Relaxed surfaces of La4Mg3Rh2 (P2/m)

Miller indices refer to the conventional cell with roughly a = 7.8 Å, b = 4.0 Å, c = 8.6 Å, beta = 107.3°. A slab's termination, or an adsorbate's site, needn't be the most stable one. Unless it was free, the lattice is the bulk crystal's, which may come from another functional.

A (001) slab (8 La, 6 Mg and 4 Rh atoms), relaxed in r2SCAN with the first 9 atoms held:
18
Lattice="3.9251 0 0 0 7.8293 0 0 0 30.3092" pbc="T T F"
La 0 1.549 6.509
La 0 5.21 7.608
Rh 1.963 2.787 7.891
Mg 1.963 0.05 8.82
Rh 1.963 5.01 9.854
La 0 2.663 10.304
La 0 6.44 11.22
Mg 1.963 4.162 12.9
Mg 1.963 1.049 13.065
La 0 6.596 14.728
La 0 2.556 15.664
Rh 1.963 0.281 15.997
Mg 1.963 5.199 17.078
Rh 1.963 2.363 18.19
La 0 0.035 18.416
La 0 3.847 19.411
Mg 1.963 1.496 20.931
Mg 1.963 6.267 20.991

A (001) slab (8 La, 6 Mg and 4 Rh atoms), relaxed in r2SCAN with the first 9 atoms held:
18
Lattice="3.9251 0 0 0 7.8293 0 0 0 30.3092" pbc="T T F"
Mg 1.963 6.267 6.809
Mg 1.963 1.503 6.875
La 0 3.851 8.408
La 0 0.035 9.38
Rh 1.963 2.361 9.623
Mg 1.963 5.21 10.739
Rh 1.963 0.246 11.787
La 0 2.547 12.148
La 0 6.6 13.065
Mg 1.963 1.049 14.721
Mg 1.963 4.168 14.903
La 0 6.454 16.607
La 0 2.568 17.482
Rh 1.963 4.964 17.937
Mg 1.963 7.822 19.013
Rh 1.963 2.719 19.889
La 0 5.145 20.166
La 0 1.502 21.294

A (001) slab with CH3 added as an adsorbate (1 C, 3 H, 16 La, 12 Mg and 8 Rh atoms), relaxed in r2SCAN with the first 18 atoms held:
40
Lattice="-7.8501 0 0 -3.9251 -7.8293 0 0 0 30.3092" pbc="T T F"
Mg -5.888 -1.562 6.809
Mg -1.963 -1.562 6.809
Mg -9.813 -6.326 6.875
Mg -5.888 -6.326 6.875
La -7.85 -3.978 8.408
La -3.925 -3.978 8.408
La -7.85 -7.795 9.38
La -3.925 -7.795 9.38
Rh -9.813 -5.468 9.623
Rh -5.888 -5.468 9.623
Mg -5.888 -2.619 10.739
Mg -1.963 -2.619 10.739
Rh -9.813 -7.584 11.787
Rh -5.888 -7.584 11.787
La -7.85 -5.282 12.148
La -3.925 -5.282 12.148
La -7.85 -1.23 13.065
La -3.925 -1.23 13.065
Mg -9.813 -6.792 14.719
Mg -5.887 -6.773 14.714
Mg -1.962 -3.677 14.931
Mg -5.887 -3.645 14.917
La -7.886 -1.375 16.637
La -3.888 -1.372 16.639
La -7.824 -5.29 17.498
La -3.951 -5.289 17.494
Rh -1.961 -2.999 17.827
Rh -5.889 -2.827 17.954
Mg -5.891 -0.067 19.051
Mg -5.882 -7.815 19.167
Rh -9.814 -5.19 19.751
Rh -5.893 -5.035 20.034
La -7.804 -2.773 20.171
La -3.977 -2.776 20.164
La -8.004 -6.346 21.446
La -3.757 -6.344 21.463
C -9.866 -6.266 23.498
H -10.521 -5.427 23.802
H -10.347 -7.186 23.877
H -8.985 -6.142 24.149

A (001) slab with CH3 added as an adsorbate (1 C, 3 H, 16 La, 12 Mg and 8 Rh atoms), relaxed in r2SCAN with the first 18 atoms held:
40
Lattice="-7.8501 0 0 -3.9251 -7.8293 0 0 0 30.3092" pbc="T T F"
La -7.85 -6.281 6.509
La -3.925 -6.281 6.509
La -7.85 -2.619 7.608
La -3.925 -2.619 7.608
Rh -9.813 -5.042 7.891
Rh -5.888 -5.042 7.891
Mg -9.813 -7.779 8.82
Mg -5.888 -7.779 8.82
Rh -5.888 -2.819 9.854
Rh -1.963 -2.819 9.854
La -7.85 -5.166 10.304
La -3.925 -5.166 10.304
La -7.85 -1.389 11.22
La -3.925 -1.389 11.22
Mg -5.888 -3.667 12.9
Mg -1.963 -3.667 12.9
Mg -9.813 -6.781 13.065
Mg -5.888 -6.781 13.065
La -7.863 -1.248 14.743
La -3.911 -1.252 14.752
La -7.856 -5.26 15.675
La -3.92 -5.259 15.672
Rh -9.815 -7.602 15.997
Rh -5.886 -7.487 15.954
Mg -5.9 -2.637 17.132
Mg -1.953 -2.649 17.167
Rh -9.812 -5.509 18.2
Rh -5.894 -5.457 18.24
La -11.741 -7.784 18.388
La -7.885 -7.774 18.401
La -7.812 -4.019 19.526
La -3.967 -4.004 19.498
Mg -5.828 -6.526 20.863
Mg -9.865 -6.415 20.914
Mg -5.889 -1.613 20.901
Mg -1.98 -1.631 20.925
C -5.898 -3.599 21.926
H -6.773 -4.262 22.065
H -5.011 -4.246 22.056
H -5.899 -3.033 22.872

A (001) slab with CH3 added as an adsorbate (1 C, 3 H, 16 La, 12 Mg and 8 Rh atoms), relaxed in r2SCAN with the first 18 atoms held:
40
Lattice="-7.8501 0 0 -3.9251 -7.8293 0 0 0 30.3092" pbc="T T F"
La -7.85 -6.281 6.509
La -3.925 -6.281 6.509
La -7.85 -2.619 7.608
La -3.925 -2.619 7.608
Rh -9.813 -5.042 7.891
Rh -5.888 -5.042 7.891
Mg -9.813 -7.779 8.82
Mg -5.888 -7.779 8.82
Rh -5.888 -2.819 9.854
Rh -1.963 -2.819 9.854
La -7.85 -5.166 10.304
La -3.925 -5.166 10.304
La -7.85 -1.389 11.22
La -3.925 -1.389 11.22
Mg -5.888 -3.667 12.9
Mg -1.963 -3.667 12.9
Mg -9.813 -6.781 13.065
Mg -5.888 -6.781 13.065
La -3.924 -1.212 14.71
La -7.857 -1.277 14.819
La -3.916 -5.26 15.671
La -7.852 -5.249 15.656
Rh -9.788 -7.518 16.001
Rh -5.909 -7.445 15.954
Mg -5.712 -2.651 17.165
Mg -2.138 -2.667 17.184
Rh -5.817 -5.432 18.226
La -3.92 -7.74 18.344
Rh -9.837 -5.537 18.317
La -7.805 -7.78 18.442
La -7.861 -3.994 19.262
La -3.961 -4.082 19.799
Mg -1.784 -1.509 20.845
Mg -6.168 -1.392 20.848
Mg -9.305 -6.359 20.992
Mg -6.029 -6.3 21.007
C -4.788 -4.923 22.243
H -3.689 -4.994 22.344
H -5.031 -3.852 22.354
H -5.16 -5.375 23.172
